Relaxed crystal structures

Li3SrGa8 (P6/mmm), relaxed in r2SCAN:
{"group": "P6/mmm", "cell": {"a": 4.323, "c": 13.867}, "sites": [["Li", "1a", 0, 0, 0], ["Li", "2e", 0, 0, 0.2269], ["Sr", "1b", 0, 0, 0.5], ["Ga", "4h", "1/3", "2/3", 0.1176], ["Ga", "4h", "1/3", "2/3", 0.3367]]}

SrCo2Ga9 (P6/mmm), relaxed in r2SCAN:
{"group": "P6/mmm", "cell": {"a": 7.818, "c": 3.872}, "sites": [["Sr", "1a", 0, 0, 0], ["Co", "2c", "1/3", "2/3", 0], ["Ga", "3f", 0.5, 0, 0], ["Ga", "6m", 0.2098, 0.4196, 0.5]]}

Sr2Cu9Ga8 (R-3m), relaxed in r2SCAN:
{"group": "R-3m", "cell": {"a": 8.972, "c": 12.591}, "sites": [["Sr", "6c", 0, 0, 0.35], ["Ga", "6c", 0, 0, 0.1027], ["Cu", "9d", 0.5, 0, 0.5], ["Ga", "18f", 0.3052, 0, 0], ["Cu", "18h", 0.5044, 0.4956, 0.1589]]}

Sr2Zn9Ga8 (R-3m), relaxed in r2SCAN:
{"group": "R-3m", "cell": {"a": 9.265, "c": 13.534}, "sites": [["Sr", "6c", 0, 0, 0.3377], ["Ga", "6c", 0, 0, 0.0999], ["Zn", "9d", 0.5, 0, 0.5], ["Ga", "18f", 0.3015, 0, 0], ["Zn", "18h", 0.4958, 0.5042, 0.1553]]}

Sr2Cu9Ga8 (R-3m), relaxed in r2SCAN:
{"group": "R-3m", "cell": {"a": 8.902, "c": 12.871}, "sites": [["Sr", "6c", 0, 0, 0.3429], ["Ga", "6c", 0, 0, 0.0962], ["Cu", "9d", 0.5, 0, 0.5], ["Cu", "18f", 0.2896, 0, 0], ["Ga", "18h", 0.504, 0.496, 0.1519]]}

Sr2Cu8Ga9 (R-3m), relaxed in r2SCAN:
{"group": "R-3m", "cell": {"a": 9.124, "c": 12.629}, "sites": [["Sr", "6c", 0, 0, 0.339], ["Cu", "6c", 0, 0, 0.0964], ["Ga", "9d", 0.5, 0, 0.5], ["Cu", "18f", 0.2781, 0, 0], ["Ga", "18h", 0.4994, 0.5006, 0.1558]]}

Sr2Ag9Ga8 (R-3m), relaxed in r2SCAN:
{"group": "R-3m", "cell": {"a": 9.64, "c": 13.55}, "sites": [["Sr", "6c", 0, 0, 0.34], ["Ga", "6c", 0, 0, 0.0956], ["Ag", "9d", 0.5, 0, 0.5], ["Ga", "18f", 0.2912, 0, 0], ["Ag", "18h", 0.4977, 0.5023, 0.1465]]}

SrPt3Ga2 (P6/mmm), relaxed in r2SCAN:
{"group": "P6/mmm", "cell": {"a": 5.678, "c": 3.948}, "sites": [["Sr", "1a", 0, 0, 0], ["Ga", "2c", "1/3", "2/3", 0], ["Pt", "3g", 0.5, 0, 0.5]]}

SrGa3Si3 (Pm-3n), relaxed in r2SCAN:
{"group": "Pm-3n", "cell": {"a": 6.86}, "sites": [["Sr", "2a", 0, 0, 0], ["Ga", "6c", 0.25, 0, 0.5], ["Si", "6d", 0.25, 0.5, 0]]}

SrRh3Ga2 (P6/mmm), relaxed in PBEsol:
{"group": "P6/mmm", "cell": {"a": 5.626, "c": 3.792}, "sites": [["Sr", "1a", 0, 0, 0], ["Ga", "2c", "1/3", "2/3", 0], ["Rh", "3g", 0.5, 0, 0.5]]}

SrIr3Ga2 (P6/mmm), relaxed in PBEsol:
{"group": "P6/mmm", "cell": {"a": 5.577, "c": 3.888}, "sites": [["Sr", "1a", 0, 0, 0], ["Ga", "2c", "1/3", "2/3", 0], ["Ir", "3g", 0.5, 0, 0.5]]}
